Relaxed point defects in Sr7PbO8 (Fm-3m)

Each is one defect in a periodic cell, named by the atoms that it adds and removes. Nearby atoms may have rearranged, and its site needn't be the most stable one. Unless it was free, the lattice is the bulk crystal's, which may come from another functional.

One O vacancy (O31Pb4Sr28, charge +2), loosely relaxed in r2SCAN:
63
Lattice="0 10.3308 0 -10.3308 0 0 0 0 10.3308" pbc="T T T"
O -2.319 0.003 -0.001
Sr -2.559 2.634 0.005
Sr -7.75 2.76 0.004
O -7.86 5.166 0
Pb -5.101 5.171 0.007
O -2.598 5.168 -0.001
Sr -0.05 5.165 0.005
Sr -7.757 7.574 0.004
Sr -2.553 7.703 0.005
O -5.197 0.003 2.454
O -7.76 2.546 2.547
O -0.008 5.167 2.533
O -7.76 7.788 2.547
Sr -2.557 0 2.63
O -0.019 0.004 2.595
Sr -5.171 2.581 2.579
O -2.596 2.57 2.574
Sr -0.013 2.589 2.588
Sr -7.76 5.166 2.619
O -5.175 5.169 2.607
Sr -2.592 5.166 2.605
Sr -0.014 7.749 2.584
Sr -5.171 7.756 2.58
O -2.596 7.762 2.575
Sr -7.753 0.001 2.76
O -7.86 0.003 5.169
Pb -5.101 0 5.181
O -2.598 0.004 5.168
Sr -0.049 0 5.168
O -0.008 2.527 5.166
Sr -7.759 2.623 5.169
O -5.174 2.608 5.166
Sr -2.591 2.612 5.17
O -7.691 5.169 5.165
Sr -5.162 5.166 5.167
O -2.619 5.17 5.164
Pb -0.038 5.168 5.168
Sr -7.759 7.715 5.168
O -5.174 7.724 5.165
Sr -2.592 7.728 5.17
O -0.008 7.802 5.167
Sr -7.755 0.001 7.573
Sr -2.553 0 7.7
Sr -5.17 2.589 7.748
Sr -0.013 2.593 7.74
Sr -7.759 5.166 7.711
O -5.175 5.169 7.724
Sr -2.592 5.166 7.722
Sr -5.17 7.748 7.747
Sr -0.013 7.745 7.745
O -5.194 0.003 7.846
O -0.018 0.005 7.759
O -7.76 2.545 7.791
O -2.595 2.57 7.766
O -0.008 5.168 7.806
O -7.76 7.788 7.791
O -2.595 7.762 7.766
Sr -4.873 -0.001 10.326
Pb -0.016 0.012 10.328
O -5.191 2.466 10.327
O -0.016 2.574 10.329
O -0.015 7.736 10.33
O -5.189 7.857 10.327

One O vacancy (O31Pb4Sr28, charge +1, atomic moments summing to 0.4 μB), relaxed in r2SCAN:
63
Lattice="0 10.3308 0 -10.3308 0 0 0 0 10.3308" pbc="T T T"
Pb -10.318 0.01 -0.001
Sr -5.042 -0.001 0
O -2.577 0.002 0
O -5.176 2.507 -0.001
Sr -2.566 2.594 0.003
O -0.001 2.614 0
Sr -7.74 2.721 0.002
O -7.863 5.167 0.001
Pb -5.103 5.172 0.005
O -2.602 5.168 0.001
Sr -0.046 5.165 0.004
Sr -7.746 7.614 0.003
Sr -2.56 7.741 0.003
O -0.001 7.705 0.001
O -5.175 7.815 0
O -5.179 0.002 2.507
O -0.004 5.167 2.541
Sr -2.564 0.002 2.592
O -0.003 0.003 2.625
O -7.751 2.569 2.57
Sr -5.168 2.584 2.582
O -2.588 2.58 2.581
Sr -0.006 2.583 2.583
Sr -7.751 5.167 2.608
O -5.16 5.169 2.617
Sr -2.579 5.167 2.596
O -7.752 7.765 2.569
Sr -5.168 7.752 2.585
O -2.588 7.754 2.581
Sr -0.007 7.753 2.58
Sr -7.742 0.001 2.72
O -7.865 0.002 5.168
Pb -5.102 0.002 5.173
O -2.603 0.002 5.167
Sr -0.046 0.001 5.168
O -0.004 2.537 5.166
Sr -7.752 2.609 5.168
O -5.161 2.62 5.166
Sr -2.581 2.599 5.168
O -7.689 5.168 5.165
Sr -5.161 5.167 5.167
O -2.616 5.168 5.165
Pb -0.024 5.169 5.167
Sr -7.751 7.727 5.167
O -5.16 7.713 5.166
Sr -2.58 7.736 5.168
O -0.004 7.795 5.167
Sr -7.743 0.002 7.612
Sr -2.563 0.002 7.739
O -0.002 0.004 7.718
Sr -5.166 2.588 7.748
Sr -0.005 2.586 7.747
Sr -7.752 5.167 7.724
O -5.162 5.168 7.712
Sr -2.582 5.167 7.734
Sr -5.167 7.747 7.747
O -5.178 0.002 7.813
O -7.75 2.569 7.766
O -2.587 2.58 7.754
O -0.005 5.167 7.797
O -7.751 7.765 7.766
O -2.587 7.754 7.755
Sr -0.005 7.751 7.752

One Sr vacancy (O32Pb4Sr27, charge -2), loosely relaxed in r2SCAN:
63
Lattice="0 10.3308 0 -10.3308 0 0 0 0 10.3308" pbc="T T T"
O -7.695 0.013 0.009
Sr -5.163 0.019 0.014
O -2.63 0.015 0.007
O -7.785 5.148 0.011
Pb -5.166 5.126 0.041
O -2.536 5.147 0.013
Sr -7.769 7.743 0.019
Sr -2.554 7.742 0.023
Pb -10.327 0.113 0.112
Sr -7.813 2.578 0.071
Sr -2.512 2.578 0.065
Sr -10.327 5.079 0.084
O -10.328 10.189 2.531
Sr -7.811 0.073 2.572
Sr -2.514 0.07 2.57
O -7.575 2.584 2.582
Sr -5.169 2.581 2.578
O -2.755 2.584 2.58
Sr -7.816 5.096 2.581
Sr -2.511 5.097 2.581
O -5.162 5.176 2.586
O 0.001 5.312 2.623
Sr -10.327 7.748 2.579
Sr -5.162 7.748 2.573
O -2.599 7.748 2.585
O -7.725 7.751 2.581
O -5.162 10.318 2.572
O -7.787 0.02 5.141
Pb -5.159 0.043 5.119
O -2.539 0.021 5.14
Sr -10.327 0.09 5.075
Sr -7.809 2.59 5.092
Sr -2.516 2.59 5.093
Pb -10.326 5.055 5.052
O -7.694 5.152 5.145
Sr -5.163 5.153 5.147
O -2.631 5.153 5.144
Sr -7.775 7.754 5.145
Sr -2.556 7.755 5.148
O -5.162 2.595 5.173
O -5.164 7.671 5.156
O 0 7.899 5.161
O -10.329 2.631 5.3
O 0.001 10.329 7.598
Sr -7.771 0.02 7.737
Sr -2.556 0.021 7.736
Sr -10.329 2.582 7.743
O -7.726 2.583 7.745
Sr -5.162 2.583 7.744
O -2.599 2.583 7.744
Sr -7.769 5.148 7.745
Sr -2.555 5.147 7.747
O -5.163 5.165 7.663
O -7.744 7.75 7.747
Sr -5.167 7.748 7.739
Sr -0.002 7.748 7.741
O -5.163 0.001 7.823
O -2.59 7.749 7.751
O -10.327 5.168 7.887
O -10.328 2.544 10.184
O -5.162 2.576 10.316
O -10.326 7.608 10.325
O -5.162 7.831 10.323

One Sr vacancy (O32Pb4Sr27, charge -1, atomic moments summing to 0.9 μB), loosely relaxed in r2SCAN:
63
Lattice="0 10.3308 0 -10.3308 0 0 0 0 10.3308" pbc="T T T"
O -7.701 0.017 0.009
Sr -5.162 0.01 0.01
O -2.621 0.018 0.012
O -7.802 5.146 0.011
Pb -5.165 5.122 0.038
O -2.519 5.146 0.018
O -10.326 7.565 0.007
Sr -7.767 7.755 0.013
Sr -2.555 7.754 0.014
Pb -10.325 0.134 0.125
Sr -7.799 2.57 0.073
Sr -2.528 2.571 0.062
Sr -10.327 5.058 0.091
O -10.328 10.195 2.519
Sr -7.797 0.075 2.562
Sr -2.527 0.07 2.565
O -7.582 2.591 2.589
Sr -5.175 2.573 2.568
O -2.759 2.589 2.583
Sr -7.783 5.096 2.57
Sr -2.543 5.096 2.573
O -5.162 5.176 2.595
O -7.734 7.744 2.583
O -2.588 7.74 2.582
Sr -10.327 7.76 2.564
Sr -5.16 7.753 2.574
O -5.162 10.316 2.575
O -10.329 5.284 2.737
O -7.803 0.02 5.138
Pb -5.158 0.042 5.117
O -2.52 0.02 5.14
Sr -10.325 0.097 5.05
Sr -7.783 2.577 5.094
Sr -2.546 2.577 5.09
Pb -10.325 5.058 5.056
Sr -5.162 5.154 5.146
Sr -7.755 7.769 5.144
Sr -2.575 7.77 5.141
O -5.165 2.608 5.169
O -7.78 5.157 5.151
O -2.542 5.159 5.153
O -5.163 7.662 5.161
O 0 7.824 5.171
O -10.329 2.742 5.282
O -0.002 0.007 7.557
Sr -7.774 0.016 7.745
Sr -2.562 0.02 7.749
O -7.729 2.586 7.74
Sr -5.155 2.58 7.745
O -2.584 2.589 7.733
O -5.164 5.168 7.652
O -7.749 7.743 7.74
O -2.588 7.744 7.739
O -5.167 0.003 7.816
Sr -10.322 2.561 7.753
Sr -7.751 5.148 7.759
Sr -2.575 5.148 7.767
O -10.327 5.172 7.811
Sr -5.17 7.758 7.752
Sr -0.002 7.775 7.773
O -10.328 2.531 10.187
O -5.164 2.574 10.31
O -5.161 7.819 10.329

One Pb vacancy (O32Pb3Sr28, charge -2), relaxed in r2SCAN:
63
Lattice="0 10.3308 0 -10.3308 0 0 0 0 10.3308" pbc="T T T"
Sr -5.167 0 0.002
O -2.752 -0.001 0.002
Sr -7.82 2.512 0.002
Sr -2.512 2.512 0.001
O 0 2.751 0
Pb -5.166 5.165 0.002
Sr 0 5.167 0.001
O -0.001 7.581 0
Sr -7.82 7.82 0.002
Sr -2.512 7.82 0
Sr -2.512 0.001 2.512
Sr -0.001 2.513 2.512
Sr 0 7.819 2.512
Sr -7.82 10.329 2.511
O -5.166 0.001 2.563
O -7.748 2.582 2.586
Sr -5.166 2.568 2.563
O -2.584 2.585 2.584
Sr -7.767 5.164 2.562
O -5.167 5.167 2.637
Sr -2.566 5.166 2.562
O -0.001 5.166 2.56
O -7.747 7.745 2.585
O -2.584 7.748 2.584
Sr -5.166 7.766 2.562
O -0.001 0.001 2.748
O -7.772 0.002 5.163
O -2.56 0.001 5.166
Sr -0.001 -0.001 5.161
Sr -7.767 2.567 5.169
O -5.167 2.635 5.163
Sr -2.566 2.567 5.166
O -0.001 2.559 5.165
O -7.695 5.167 5.163
Sr -5.165 5.164 5.168
O -2.636 5.167 5.163
Pb 0 5.165 5.169
O -5.166 7.694 5.162
Sr -7.766 7.767 5.167
Sr -2.566 7.767 5.166
O -0.001 7.771 5.166
Pb -5.165 10.329 5.166
O -0.001 0.001 7.576
O -7.746 2.584 7.749
O -2.583 2.583 7.747
O -5.167 5.167 7.698
O -7.748 7.748 7.748
O -2.584 7.747 7.747
Sr -7.819 0 7.817
O -5.166 0.001 7.774
Sr -2.514 -0.001 7.819
Sr 0 2.512 7.818
Sr -5.166 2.567 7.763
Sr -7.765 5.165 7.762
Sr -2.567 5.165 7.762
O -0.001 5.167 7.77
Sr -5.166 7.767 7.761
Sr -0.001 7.819 7.819
O -7.582 0 10.33
O -5.165 2.559 10.329
O -7.772 5.166 10.327
O -2.559 5.164 10.329
O -5.167 7.772 10.328

One interstitial O atom (O33Pb4Sr28, charge -2), relaxed in r2SCAN:
65
Lattice="0 10.3308 0 -10.3308 0 0 0 0 10.3308" pbc="T T T"
O -7.558 0.002 0.001
O -7.695 5.204 0
Pb -5.224 5.222 0.049
O -0.001 7.558 0.001
O -5.203 7.692 0
Sr -7.81 7.811 0.017
Pb -0.169 0.166 0.171
O -1.389 1.387 1.393
O -10.323 5.157 2.462
O -5.158 10.323 2.459
Sr -10.324 2.642 2.641
O -7.754 2.599 2.595
Sr -5.197 2.581 2.583
Sr -7.772 5.173 2.597
O -5.229 5.229 2.588
Sr -2.58 5.198 2.581
Sr -10.328 7.703 2.552
O -7.713 7.713 2.595
Sr -5.173 7.772 2.596
O -2.599 7.754 2.599
Sr -7.702 10.327 2.554
Sr -2.645 10.325 2.641
O -10.073 10.074 2.712
O -2.888 2.888 2.886
Sr -5.143 5.141 5.14
Sr -10.29 10.288 5.112
O -7.691 0.001 5.204
Pb -5.224 0.049 5.223
O -10.325 2.464 5.156
Sr -7.774 2.597 5.168
O -5.23 2.592 5.231
Sr -2.583 2.583 5.196
O -7.662 5.179 5.179
O -2.595 5.229 5.227
Pb -0.05 5.221 5.224
Sr -7.742 7.744 5.166
O -5.177 7.66 5.179
O 0.001 7.69 5.204
Sr -2.595 7.773 5.172
O -2.464 10.325 5.155
O -10.328 0.001 7.555
O -5.203 0.001 7.685
Sr -10.328 2.552 7.704
O -7.714 2.595 7.711
O -10.329 5.206 7.687
Sr -7.74 5.166 7.744
O -5.178 5.18 7.658
Sr -5.17 7.743 7.744
O -2.598 7.712 7.714
Sr -2.55 10.327 7.701
Sr -7.81 0.016 7.812
Sr -5.172 2.598 7.775
O -2.597 2.596 7.754
Sr -2.596 5.17 7.772
O -7.755 7.751 7.752
Sr -0.019 7.813 7.81
O -10.08 2.717 10.078
O -2.717 10.079 10.074
O -5.157 2.466 10.325
Sr -7.705 2.552 10.324
Sr -2.64 2.639 10.327
Sr -10.291 5.115 10.286
O -2.468 5.156 10.323
Sr -2.551 7.705 10.328
Sr -5.116 10.289 10.285

One interstitial O atom (O33Pb4Sr28, charge -1, atomic moments summing to 0.9 μB), loosely relaxed in r2SCAN:
65
Lattice="0 10.3308 0 -10.3308 0 0 0 0 10.3308" pbc="T T T"
Pb -5.221 5.222 0.022
O -0.004 7.657 0
Sr -7.798 7.795 0.012
Pb -0.179 0.176 0.186
O -1.505 1.495 1.507
O -10.312 5.163 2.471
O -5.166 10.311 2.467
O -7.721 2.592 2.596
Sr -5.2 2.562 2.562
Sr -7.753 5.177 2.588
O -5.187 5.186 2.598
Sr -2.563 5.201 2.564
Sr -10.319 7.712 2.557
O -7.715 7.717 2.596
Sr -5.176 7.75 2.591
O -2.591 7.72 2.592
Sr -7.712 10.322 2.554
Sr -10.248 2.664 2.657
O -10.121 10.122 2.691
Sr -2.67 10.244 2.666
O -2.778 2.78 2.775
Sr -5.144 5.148 5.146
Sr -10.295 10.299 5.137
Pb -5.223 0.022 5.226
O -10.313 2.474 5.159
Sr -7.754 2.59 5.18
O -5.189 2.603 5.187
Sr -2.565 2.563 5.198
O -7.671 5.174 5.173
O -2.601 5.185 5.187
Pb -0.018 5.222 5.225
Sr -7.747 7.741 5.172
O -5.179 7.673 5.176
Sr -2.594 7.748 5.177
O 0 7.714 5.197
O -7.71 10.327 5.196
O -2.469 10.311 5.164
O -0.001 10.328 7.644
Sr -10.318 2.553 7.714
O -7.715 2.597 7.721
O -2.589 2.593 7.72
Sr -7.747 5.175 7.742
O -5.179 5.174 7.671
O 0 5.198 7.71
Sr -5.167 7.739 7.744
O -2.591 7.718 7.716
O -5.201 10.327 7.706
Sr -2.557 10.322 7.714
Sr -7.801 0.013 7.793
Sr -5.173 2.59 7.752
Sr -2.595 5.178 7.751
O -7.748 7.755 7.753
Sr -0.007 7.795 7.793
O -10.13 2.705 10.127
O -2.699 10.127 10.124
Sr -2.66 2.66 10.248
O -7.65 0 10.328
O -5.164 2.474 10.311
Sr -7.717 2.555 10.325
Sr -10.295 5.146 10.295
O -7.713 5.198 10.325
O -2.473 5.163 10.312
O -5.201 7.714 10.328
Sr -2.56 7.715 10.32
Sr -5.14 10.297 10.293

One interstitial Sr atom (O32Pb4Sr29, charge +2), relaxed in r2SCAN:
65
Lattice="0 10.3308 0 -10.3308 0 0 0 0 10.3308" pbc="T T T"
O -2.56 0.02 0.007
O -5.182 2.4 0.034
Sr -2.625 2.577 0.03
O -7.93 5.155 0.028
Sr -0.022 5.17 0.015
Sr -7.756 7.708 0.023
O -10.314 7.774 0.005
Pb -0.09 10.242 0.014
Sr -5.163 10.302 0.013
Sr -6.393 3.945 1.245
O -0.123 5.185 2.501
O -5.146 10.211 2.505
O -7.765 2.57 2.621
O -2.598 2.55 2.638
Sr -0.045 2.58 2.599
Sr -2.626 5.16 2.607
O -7.781 7.732 2.636
Sr -5.171 7.707 2.613
O -2.592 7.738 2.581
Sr -0.06 7.777 2.61
Sr -7.748 10.289 2.601
Sr -2.551 10.272 2.61
O -0.011 10.317 2.632
O -5.177 5.153 2.783
Sr -4.971 2.223 2.958
Sr -8.115 5.361 2.969
Sr -10.32 0.015 5.174
O -2.535 0.007 5.179
Sr -7.748 2.583 5.233
Sr -2.552 2.573 5.248
O -0.013 2.556 5.196
Sr -5.157 5.167 5.206
O -2.551 5.177 5.167
O -10.324 7.798 5.178
Sr -7.756 7.778 5.246
O -5.153 7.77 5.17
Sr -2.558 7.774 5.169
O -7.776 10.319 5.195
O -5.144 2.673 5.304
O -7.645 5.186 5.306
Pb -0.091 5.166 5.278
Pb -5.167 10.241 5.273
O -10.326 0.004 7.724
O -5.154 0.02 7.737
Sr -2.558 0.009 7.743
Sr -0.056 2.57 7.733
O -10.316 5.176 7.735
Sr -2.486 5.187 7.667
O -5.03 5.301 7.724
Sr -10.318 7.773 7.742
O -2.561 7.768 7.743
Sr -5.142 7.851 7.67
Sr -7.759 10.272 7.736
O -7.779 2.549 7.786
Sr -5.17 2.578 7.808
O -2.593 2.599 7.782
Sr -7.758 5.16 7.808
O -7.73 7.737 7.778
Pb -4.761 5.566 9.943
Sr -8.103 2.227 10.157
O -2.539 5.303 10.21
O -5.029 7.788 10.213
O -0.118 2.679 10.328
Sr -2.484 7.852 10.324
O -7.655 10.214 10.329

One interstitial Sr atom (O32Pb4Sr29, charge +1, atomic moments summing to 0.6 μB), loosely relaxed in r2SCAN:
65
Lattice="0 10.3308 0 -10.3308 0 0 0 0 10.3308" pbc="T T T"
O -5.161 2.394 0.018
Sr -2.625 2.588 0.024
O -0.092 2.631 0.012
O -2.423 5.139 0.045
O -7.937 5.171 0.014
Sr -0.014 5.16 0.02
Sr -7.74 7.706 0.027
O -0.002 7.754 0.013
O -5.19 7.909 0.046
O -7.701 10.24 0.012
Pb -0.087 10.244 0.011
Sr -5.171 10.318 0.02
O -2.578 10.327 0.014
Sr -6.283 4.051 1.136
O -0.091 5.175 2.549
O -2.59 2.54 2.643
O -7.723 2.609 2.571
Sr -0.04 2.579 2.609
Sr -2.624 5.157 2.597
O -7.791 7.74 2.646
Sr -5.174 7.708 2.595
O -2.585 7.746 2.579
Sr -0.05 7.769 2.608
O -5.156 10.24 2.551
Sr -7.752 10.291 2.608
Sr -2.561 10.281 2.608
O -0.006 10.324 2.647
O -5.162 5.169 2.79
Sr -5.006 2.269 2.92
Sr -8.063 5.324 2.918
O -2.543 0.006 5.181
Sr -0.001 0 5.18
O -0.006 2.535 5.194
Sr -7.752 2.578 5.22
Sr -2.561 2.578 5.232
Sr -5.171 5.16 5.199
O -2.579 5.172 5.19
O -10.325 7.789 5.18
Sr -7.753 7.769 5.235
O -5.157 7.751 5.189
Sr -2.568 7.762 5.165
O -7.797 10.324 5.192
O -5.156 2.628 5.28
O -7.702 5.174 5.278
Pb -0.089 5.172 5.269
Pb -5.16 10.243 5.269
O -5.193 5.136 7.61
O -10.325 0.006 7.725
Sr -0.051 2.578 7.749
Sr -2.496 5.189 7.685
Sr -5.143 7.834 7.684
O -2.518 7.815 7.701
Sr -7.753 10.281 7.747
Sr -2.569 0.019 7.756
O -7.793 2.538 7.771
Sr -5.174 2.588 7.814
O -2.586 2.604 7.768
Sr -7.741 5.157 7.811
O -0.002 5.173 7.756
O -7.728 7.746 7.77
Sr -10.314 7.763 7.754
O -5.158 10.328 7.757
Pb -4.638 5.694 9.823
Sr -8.063 2.269 10.187
Sr -2.498 7.832 10.324

One interstitial Pb atom (O32Pb5Sr28, charge +4), relaxed in r2SCAN:
65
Lattice="0 10.3308 0 -10.3308 0 0 0 0 10.3308" pbc="T T T"
Sr -7.765 2.618 0.006
Sr -2.614 7.77 0.008
Sr -5.217 10.325 0.001
O -2.73 0.139 0.133
O -0.135 2.723 0.135
Pb -1.105 1.102 1.101
O -2.361 2.358 2.359
O -10.325 5.316 2.478
O -5.318 10.325 2.48
Sr -7.769 0.005 2.611
O -7.757 2.598 2.6
Sr -5.254 2.58 2.577
Sr -7.715 5.227 2.6
O -5.151 5.153 2.602
Sr -2.58 5.253 2.578
Sr -5.227 7.715 2.598
O -7.775 7.774 2.562
O -2.597 7.756 2.601
Sr -0.004 7.767 2.614
O -0.138 0.14 2.727
Sr -10.134 2.973 2.971
Sr -2.976 10.133 2.972
O -5.153 2.601 5.149
O -2.602 5.155 5.149
O -10.327 7.75 5.136
O -7.749 10.327 5.135
Sr -7.716 2.602 5.228
Sr -5.148 5.148 5.151
O -7.712 5.16 5.156
Sr -7.723 7.723 5.162
O -5.159 7.712 5.155
Sr -2.603 7.716 5.23
Sr -10.328 10.327 5.217
O -10.326 2.478 5.314
Sr -2.581 2.583 5.257
Pb -10.322 5.258 5.261
Pb -5.259 10.322 5.263
O -2.48 10.326 5.314
Sr -10.32 7.624 7.618
Sr -7.619 10.315 7.616
Sr -5.229 2.605 7.711
O -10.323 5.142 7.748
Sr -7.719 5.157 7.719
O -5.156 5.161 7.715
Sr -2.599 5.223 7.712
Sr -5.162 7.723 7.718
O -5.136 10.328 7.749
Sr -2.612 0.001 7.765
O -7.777 2.557 7.777
O -2.602 2.595 7.759
Sr -0.008 2.62 7.765
O -7.756 7.751 7.756
O -2.562 7.772 7.778
O -10.21 10.215 7.757
Pb -9.865 9.864 9.866
Sr -2.974 2.977 10.135
O -10.211 7.753 10.21
O -7.755 10.214 10.209
O -5.314 2.475 10.322
O -7.752 5.142 10.323
Sr -0.001 5.212 10.329
Pb -5.264 5.259 10.323
O -2.479 5.318 10.322
Sr -7.619 7.622 10.32
O -5.138 7.748 10.322

One interstitial Pb atom (O32Pb5Sr28, charge +2), loosely relaxed in r2SCAN:
65
Lattice="0 10.3308 0 -10.3308 0 0 0 0 10.3308" pbc="T T T"
Sr -7.779 2.594 0.015
Pb -5.258 5.258 0.007
Sr -2.593 7.779 0.015
Pb -1.151 1.147 1.149
O -10.317 5.294 2.475
O -5.294 10.316 2.475
Sr -7.779 0.015 2.592
O -7.773 2.62 2.621
Sr -5.219 2.589 2.588
O -2.643 2.644 2.642
Sr -7.722 5.221 2.599
O -5.186 5.187 2.621
Sr -2.589 5.219 2.588
Sr -5.222 7.722 2.598
O -7.759 7.758 2.567
O -2.62 7.774 2.62
Sr -0.015 7.78 2.593
O -10.297 10.3 2.763
Sr -10.166 2.952 2.951
Sr -2.954 10.165 2.953
O -7.716 10.324 5.15
Sr -7.723 2.6 5.221
O -5.187 2.622 5.185
Sr -2.589 2.589 5.218
O -7.711 5.168 5.167
Sr -5.163 5.163 5.163
O -2.622 5.186 5.184
O -10.324 7.714 5.15
Sr -7.727 7.727 5.153
O -5.168 7.713 5.167
Sr -2.599 7.721 5.222
Sr -10.323 10.323 5.195
Pb -5.258 0.006 5.259
O -10.317 2.476 5.292
Pb -0.007 5.257 5.258
O -2.477 10.316 5.292
Sr -10.321 7.64 7.64
Sr -7.64 10.32 7.639
Sr -5.221 2.599 7.721
O -10.323 5.151 7.713
Sr -7.727 5.154 7.726
O -5.168 5.168 7.713
Sr -2.6 5.221 7.721
O -7.738 7.738 7.737
Sr -5.154 7.726 7.726
O -10.202 10.2 7.701
O -5.151 10.323 7.713
Sr -2.593 0.015 7.777
O -7.759 2.567 7.759
O -2.621 2.622 7.773
Sr -0.015 2.593 7.778
O -2.567 7.759 7.759
Pb -9.892 9.895 9.889
Sr -2.954 2.953 10.166
O -10.201 7.705 10.2
O -7.702 10.201 10.2
O -5.293 2.474 10.316
O -10.3 2.764 10.299
Sr -10.324 5.195 10.323
O -7.715 5.152 10.322
O -2.475 5.293 10.315
Sr -7.642 7.641 10.321
O -5.152 7.713 10.322
Sr -5.196 10.323 10.323
O -2.766 10.297 10.293

One interstitial Pb atom (O32Pb5Sr28, charge +3, atomic moments summing to 0.9 μB), loosely relaxed in r2SCAN:
65
Lattice="0 10.3308 0 -10.3308 0 0 0 0 10.3308" pbc="T T T"
Sr -7.776 2.604 0.007
Sr -2.608 7.771 0.009
O -2.749 0.055 0.051
O -0.057 2.746 0.056
Pb -1.146 1.142 1.143
O -2.492 2.495 2.492
O -10.322 5.303 2.477
O -5.307 10.318 2.477
Sr -7.775 0.009 2.604
O -7.752 2.61 2.609
Sr -5.228 2.577 2.579
Sr -7.718 5.226 2.602
O -5.166 5.162 2.607
Sr -2.584 5.235 2.579
Sr -5.222 7.712 2.602
O -7.764 7.766 2.562
O -2.606 7.759 2.609
Sr -0.005 7.772 2.604
O -0.056 0.059 2.747
Sr -10.132 2.964 2.965
Sr -2.97 10.137 2.967
O 0 7.731 5.148
O -7.729 10.326 5.147
Sr -7.717 2.601 5.224
O -5.167 2.612 5.163
Sr -2.584 2.578 5.232
O -7.705 5.164 5.165
Sr -5.151 5.157 5.154
O -2.607 5.162 5.162
Sr -7.732 7.728 5.151
O -5.169 7.711 5.165
Sr -2.606 7.712 5.225
Sr -10.323 10.327 5.21
O -10.322 2.48 5.304
Pb -10.326 5.261 5.261
Pb -5.258 10.329 5.261
O -2.477 10.317 5.303
Sr -10.315 7.635 7.636
Sr -7.638 10.318 7.635
Sr -5.222 2.601 7.713
O 0.001 5.147 7.728
Sr -7.731 5.153 7.728
O -5.168 5.163 7.708
Sr -2.607 5.227 7.713
O -7.74 7.744 7.742
Sr -5.149 7.726 7.728
O -10.217 10.214 7.72
O -5.15 10.325 7.727
Sr -2.607 0.011 7.771
O -7.764 2.564 7.766
O -2.608 2.612 7.754
Sr -0.005 2.603 7.773
O -2.56 7.768 7.767
Pb -9.883 9.886 9.882
Sr -2.969 2.964 10.134
O -10.217 7.723 10.214
O -7.719 10.214 10.214
O -5.307 2.478 10.319
O -7.728 5.147 10.327
Sr -10.323 5.211 10.325
Pb -5.259 5.262 10.328
O -2.475 5.302 10.319
Sr -7.639 7.635 10.317
O -5.151 7.731 10.327
Sr -5.21 10.327 10.325

One interstitial Pb atom (O32Pb5Sr28, charge +1, atomic moments summing to 0.7 μB), loosely relaxed in r2SCAN:
65
Lattice="0 10.3308 0 -10.3308 0 0 0 0 10.3308" pbc="T T T"
O -7.59 0.008 0.009
Sr -5.177 0.008 0.007
O -5.249 2.536 0.018
Sr -7.776 2.587 0.019
O -7.744 5.152 0.007
Pb -5.223 5.222 0.026
Sr -0.009 5.174 0.006
O -2.538 5.252 0.017
Sr -7.602 7.603 0.012
O -0.007 7.589 0.01
O -5.151 7.742 0.006
Sr -2.586 7.777 0.02
Pb -0.901 0.897 0.9
O -5.251 0.017 2.536
O -0.014 5.251 2.537
Sr -7.776 0.021 2.586
O -7.818 2.626 2.624
Sr -5.241 2.618 2.618
Sr -7.754 5.196 2.61
O -5.202 5.205 2.636
Sr -2.615 5.239 2.617
O -7.752 7.748 2.56
Sr -5.2 7.757 2.609
O -2.629 7.817 2.625
Sr -0.024 7.777 2.589
O -2.704 2.703 2.699
O -10.274 10.274 2.776
Sr -10.309 2.857 2.855
Sr -2.859 10.306 2.86
Sr -7.738 7.741 5.141
O -7.746 0.007 5.15
Pb -5.224 0.028 5.222
Sr -0.01 0.009 5.173
O -0.015 2.538 5.25
Sr -7.755 2.609 5.195
O -5.203 2.64 5.205
Sr -2.615 2.617 5.236
O -7.721 5.175 5.177
Sr -5.183 5.181 5.178
O -2.643 5.203 5.203
Pb -0.032 5.223 5.222
O -5.173 7.719 5.176
O -0.004 7.743 5.152
Sr -2.606 7.756 5.196
O -2.539 0.017 5.253
Sr -7.6 0.014 7.602
O -0.01 0.012 7.588
Sr -0.016 7.602 7.602
O -5.148 0.006 7.74
O -7.752 2.561 7.748
Sr -7.739 5.143 7.742
O -5.175 5.176 7.718
O -0.004 5.152 7.74
O -7.715 7.713 7.711
Sr -5.145 7.74 7.741
O -2.564 7.75 7.749
Sr -2.584 0.021 7.778
Sr -5.199 2.61 7.759
O -2.629 2.627 7.813
Sr -0.024 2.587 7.778
Sr -2.608 5.196 7.757
Pb -9.677 9.678 9.673
O -10.278 2.778 10.278
Sr -2.854 2.858 10.305
O -2.78 10.275 10.274

O in place of one Sr atom (O33Pb4Sr27, charge +2), relaxed in r2SCAN:
64
Lattice="0 10.3308 0 -10.3308 0 0 0 0 10.3308" pbc="T T T"
Sr -7.703 2.515 0.012
Sr -2.608 2.473 0.014
Sr -7.797 7.65 0.003
Sr -2.5 7.699 0.001
O -8.084 5.076 0.072
O -2.43 5.072 0.076
Sr -0.036 4.397 0.748
O -10.281 10.167 2.174
O -5.156 10.285 2.41
Sr -7.694 0.01 2.494
Sr -2.599 0.017 2.493
O -7.672 2.574 2.577
Sr -5.295 2.571 2.574
O -3.013 2.577 2.575
O -1.531 2.571 2.558
Sr -7.705 5.139 2.629
Sr -10.307 7.739 2.571
O -7.731 7.74 2.574
Sr -5.153 7.739 2.577
O -2.559 7.739 2.579
Sr -2.607 5.135 2.672
O -5.15 5.191 2.732
O -10.29 5.308 2.974
Sr -10.318 0.745 4.399
O -7.959 0.068 5.079
O -2.315 0.083 5.065
Sr -7.695 2.651 5.141
Sr -2.602 2.652 5.133
Sr -7.791 7.804 5.15
O -5.158 2.734 5.193
Pb -10.294 5.162 5.164
O -7.892 5.202 5.202
Sr -5.165 5.218 5.219
O -2.409 5.191 5.188
O -10.312 7.398 5.171
O -5.142 7.794 5.179
Sr -2.495 7.809 5.153
Pb -5.158 10.294 5.185
O -10.284 2.972 5.309
O -10.314 5.174 7.396
Sr -10.305 2.575 7.741
O -7.729 2.575 7.741
Sr -5.151 2.581 7.74
O -2.558 2.572 7.74
Sr -10.308 7.74 7.736
O -7.743 7.736 7.744
Sr -5.15 7.741 7.742
O -2.548 7.74 7.742
Sr -7.794 10.329 7.673
O -5.143 10.305 7.675
Sr -2.495 10.329 7.67
Sr -7.797 5.146 7.828
O -5.124 5.181 7.792
Sr -2.501 5.15 7.777
O -10.313 10.305 8.08
O -10.288 2.173 10.168
O -5.151 2.411 10.286
Pb -5.054 5.181 10.301
O -5.124 7.683 10.304
O -10.314 8.081 10.302
Pb -10.295 10.315 10.316
O -7.892 10.274 10.273
Sr -5.166 10.258 10.257
O -2.41 10.287 10.284
